Relaxed surfaces of TaC2Ti2Sn2 (R-3m)

Miller indices refer to the conventional cell with roughly a = 3.2 Å, c = 36.7 Å. A slab's termination, or an adsorbate's site, needn't be the most stable one. Unless it was free, the lattice is the bulk crystal's, which may come from another functional.

A (0001) slab (2 C, 2 Sn, 1 Ta and 2 Ti atoms), relaxed in RPBE:
7
Lattice="3.2234 0 0 -1.6117 2.7915 0 0 0 24.3377" pbc="T T F"
Sn 0 0 7.265
Ti 0 1.861 9.824
C 1.612 0.931 10.856
Ta 0 0 12.169
C 0 1.861 13.482
Ti 1.612 0.931 14.514
Sn 0 0 17.073

A (0001) slab with CO added as an adsorbate (9 C, 1 O, 8 Sn, 4 Ta and 8 Ti atoms), relaxed in RPBE with the first 16 atoms held:
30
Lattice="6.4467 0 0 -3.2234 5.583 0 0 0 24.3377" pbc="T T F"
Sn 0 0 6.015
Sn 3.223 0 6.015
Sn -1.612 2.792 6.015
Sn 1.612 2.792 6.015
Ti 0 1.861 8.574
Ti 3.223 1.861 8.574
Ti -1.612 4.653 8.574
Ti 1.612 4.653 8.574
C 1.612 0.931 9.606
C 4.835 0.931 9.606
C 0 3.722 9.606
C 3.223 3.722 9.606
Ta 0 0 10.919
Ta 3.223 0 10.919
Ta -1.612 2.792 10.919
Ta 1.612 2.792 10.919
C 0 1.861 12.231
C 3.223 1.861 12.231
C -1.612 4.653 12.232
C 1.612 4.653 12.232
Ti 1.612 0.931 13.268
Ti 4.835 0.931 13.268
Ti 0 3.722 13.269
Ti 3.223 3.721 13.269
Sn 0 0 15.803
Sn 3.223 0 15.805
Sn -1.612 2.791 15.83
Sn 1.612 2.791 15.83
C 0 2.991 20.534
O 0 4.106 20.77
